Relaxed surfaces of ZrInZn (P63/mmc)

Miller indices refer to the conventional cell with roughly a = 4.6 Å, c = 6.5 Å. A slab's termination, or an adsorbate's site, needn't be the most stable one. Unless it was free, the lattice is the bulk crystal's, which may come from another functional.

A (10-10) slab (6 In, 6 Zn and 6 Zr atoms), relaxed in RPBE:
18
Lattice="4.6362 0 0 0 6.5672 0 0 0 25.7069" pbc="T T F"
In 0 4.925 7.342
Zn 0 1.642 7.421
Zr 2.318 3.321 8.77
Zr 2.318 6.53 8.77
Zn 0 4.925 10.116
In 0 1.642 10.16
Zn 2.318 1.642 11.508
In 2.318 4.925 11.496
Zr 0 0 12.853
Zr 0 3.284 12.853
In 2.318 1.642 14.211
Zn 2.318 4.925 14.199
In 0 4.925 15.547
Zn 0 1.642 15.591
Zr 2.318 0.037 16.937
Zr 2.318 3.246 16.937
Zn 0 4.925 18.286
In 0 1.642 18.365

A (10-10) slab with H added as an adsorbate (1 H, 12 In, 12 Zn and 12 Zr atoms), relaxed in RPBE with the first 20 atoms held:
37
Lattice="4.6362 6.5672 0 -4.6362 6.5672 0 0 0 25.7069" pbc="T T F"
In 0 4.925 6.092
In 0 11.493 6.092
Zn 0 1.642 6.171
Zn 0 8.209 6.171
Zr -2.318 3.321 7.52
Zr 2.318 3.321 7.52
Zr -2.318 6.53 7.52
Zr 2.318 6.53 7.52
In 0 1.642 8.91
Zn 0 4.925 8.866
In 0 8.209 8.91
Zn 0 11.493 8.866
In -2.318 4.925 10.246
In 2.318 4.925 10.246
Zn -2.318 8.209 10.258
Zn 2.318 8.209 10.258
Zr 0 0 11.603
Zr 0 3.284 11.603
Zr 0 6.567 11.603
Zr 0 9.851 11.603
Zn 2.362 4.925 12.947
Zn -2.345 4.925 12.952
In -2.318 8.22 12.955
In 2.318 8.198 12.955
In 0.022 4.925 14.236
Zn -0.002 1.592 14.338
Zn -0.002 8.259 14.338
In -0.004 11.493 14.392
Zr -2.194 3.286 15.614
Zr -2.194 6.565 15.614
Zr 2.183 3.234 15.697
Zr 2.183 6.617 15.697
H -1.898 4.925 16.901
Zn 0.141 4.925 17.037
In 0.023 1.465 17.11
In 0.023 8.386 17.11
Zn -0.585 11.493 17.168

A (10-10) slab (12 In, 12 Zn and 12 Zr atoms), relaxed in RPBE with the first 20 atoms held:
36
Lattice="4.6362 6.5672 0 -4.6362 6.5672 0 0 0 25.7069" pbc="T T F"
In 0 4.925 6.092
In 0 11.493 6.092
Zn 0 1.642 6.171
Zn 0 8.209 6.171
Zr -2.318 3.321 7.52
Zr 2.318 3.321 7.52
Zr -2.318 6.53 7.52
Zr 2.318 6.53 7.52
In 0 1.642 8.91
Zn 0 4.925 8.866
In 0 8.209 8.91
Zn 0 11.493 8.866
In -2.318 4.925 10.246
In 2.318 4.925 10.246
Zn -2.318 8.209 10.258
Zn 2.318 8.209 10.258
Zr 0 0 11.603
Zr 0 3.284 11.603
Zr 0 6.567 11.603
Zr 0 9.851 11.603
Zn -2.317 4.925 12.949
Zn 2.344 4.925 12.95
In -2.321 8.206 12.958
In 2.316 8.212 12.958
Zn -0.004 1.625 14.335
In 0.016 4.925 14.278
Zn -0.004 8.226 14.335
In 0.018 11.493 14.332
Zr -2.233 3.246 15.679
Zr 2.262 3.237 15.676
Zr -2.233 6.605 15.679
Zr 2.262 6.613 15.676
Zn -0.11 4.925 17.04
In 0.023 1.538 17.109
In 0.023 8.312 17.109
Zn -0.28 11.493 17.059

A (10-10) slab with CO added as an adsorbate (1 C, 12 In, 1 O, 12 Zn and 12 Zr atoms), relaxed in RPBE with the first 20 atoms held:
38
Lattice="4.6362 6.5672 0 -4.6362 6.5672 0 0 0 25.7069" pbc="T T F"
In 0 4.925 6.092
In 0 11.493 6.092
Zn 0 1.642 6.171
Zn 0 8.209 6.171
Zr -2.318 3.321 7.52
Zr 2.318 3.321 7.52
Zr -2.318 6.53 7.52
Zr 2.318 6.53 7.52
In 0 1.642 8.91
Zn 0 4.925 8.866
In 0 8.209 8.91
Zn 0 11.493 8.866
In -2.318 4.925 10.246
In 2.318 4.925 10.246
Zn -2.318 8.209 10.258
Zn 2.318 8.209 10.258
Zr 0 0 11.603
Zr 0 3.284 11.603
Zr 0 6.567 11.603
Zr 0 9.851 11.603
Zn 2.323 4.971 12.946
Zn -2.322 4.971 12.955
In -2.318 8.229 12.977
In 2.319 8.212 12.958
In 0.005 4.861 14.305
In -0.006 11.429 14.328
Zn 0.001 1.699 14.357
Zn 0.001 8.282 14.354
Zr 2.308 6.636 15.631
Zr -2.309 6.533 15.707
Zr 2.299 3.317 15.786
Zr 2.325 9.833 15.826
In 0.046 1.638 17.137
Zn 0.282 5.223 17.065
In -0.051 8.221 17.133
Zn -0.357 11.78 17.101
C -2.339 5.1 17.241
O -2.387 4.055 17.959

A (10-10) slab (12 In, 12 Zn and 12 Zr atoms), relaxed in RPBE with the first 20 atoms held:
36
Lattice="4.6362 6.5672 0 -4.6362 6.5672 0 0 0 25.7069" pbc="T T F"
In 0 4.925 6.092
In 0 11.493 6.092
Zn 0 1.642 6.171
Zn 0 8.209 6.171
Zr -2.318 3.321 7.52
Zr 2.318 3.321 7.52
Zr -2.318 6.53 7.52
Zr 2.318 6.53 7.52
In 0 1.642 8.91
Zn 0 4.925 8.866
In 0 8.209 8.91
Zn 0 11.493 8.866
In -2.318 4.925 10.246
In 2.318 4.925 10.246
Zn -2.318 8.209 10.258
Zn 2.318 8.209 10.258
Zr 0 0 11.603
Zr 0 3.284 11.603
Zr 0 6.567 11.603
Zr 0 9.851 11.603
Zn -2.318 4.913 12.945
Zn 2.318 4.918 12.946
In -2.318 8.206 12.961
In 2.318 8.208 12.961
Zn 0 1.646 14.341
In -0.002 4.925 14.296
Zn 0 8.215 14.341
In 0.002 11.492 14.296
Zr -2.318 6.602 15.684
Zr 2.318 6.599 15.679
Zr -2.319 9.813 15.682
Zr 2.319 9.809 15.686
Zn -0.001 4.925 17.033
Zn 0.004 11.492 17.034
In 0.001 1.637 17.115
In 0 8.204 17.115
